Relaxed point defects in MnAg2Na4Cl8 (I4/mmm)

Each is one defect in a periodic cell, named by the atoms that it adds and removes. Nearby atoms may have rearranged, and its site needn't be the most stable one. Unless it was free, the lattice is the bulk crystal's, which may come from another functional.

One Ag vacancy (Ag7Cl32Mn4Na16, net moment 0.1 μB), relaxed in r2SCAN+rVV10:
59
Lattice="-7.7943 -7.7943 0 -7.7943 7.7943 0 23.383 0 -11.0134" pbc="T T T"
Cl 7.794 -0.024 -8.469
Cl 15.589 0.024 -8.469
Na 9.748 -5.848 -8.258
Na 13.668 -1.975 -8.298
Na 5.841 -1.946 -8.258
Na 9.748 -1.946 -8.258
Na 13.635 1.946 -8.258
Na 5.873 1.975 -8.298
Na 9.715 1.975 -8.298
Na 9.715 5.819 -8.298
Cl 7.794 -3.897 -8.179
Cl 3.897 0 -8.213
Cl 11.692 0 -8.213
Cl 7.794 3.897 -8.123
Cl 11.685 -3.897 -8.038
Cl 11.698 3.897 -8.038
Cl 2.099 -5.722 -5.51
Cl 5.696 -5.722 -5.503
Mn 3.897 -3.897 -5.507
Cl 2.099 -2.072 -5.51
Cl 5.696 -2.072 -5.503
Ag 3.897 0 -5.507
Ag 11.692 0 -5.507
Cl 2.099 2.072 -5.503
Cl 5.696 2.072 -5.51
Ag 0 3.897 -5.505
Mn 3.897 3.897 -5.507
Ag 7.794 3.897 -5.508
Cl 2.099 5.722 -5.503
Cl 5.696 5.722 -5.51
Cl -3.891 -3.897 -2.976
Cl -3.904 3.897 -2.976
Cl 0 3.897 -2.891
Na -1.954 -5.848 -2.755
Cl 0 -3.897 -2.834
Na -1.954 -1.946 -2.755
Na 1.954 -1.946 -2.755
Cl -3.897 0 -2.801
Cl 3.897 0 -2.801
Na -5.841 1.946 -2.755
Na -5.873 -1.975 -2.715
Na -1.921 1.975 -2.715
Na 1.921 1.975 -2.715
Na -1.921 5.819 -2.715
Cl -7.794 0.024 -2.545
Cl 0 -0.024 -2.545
Cl -9.677 -1.669 0
Cl -5.912 -1.669 0
Ag -11.692 0 0
Mn -7.794 -0.001 0
Ag -3.897 0 0
Mn 0 0.001 0
Cl -13.706 1.669 0
Cl -1.883 1.669 0
Cl -9.582 1.892 0
Cl -6.006 1.892 0
Ag -7.794 3.897 0
Cl -9.582 5.902 0
Cl -6.006 5.902 0
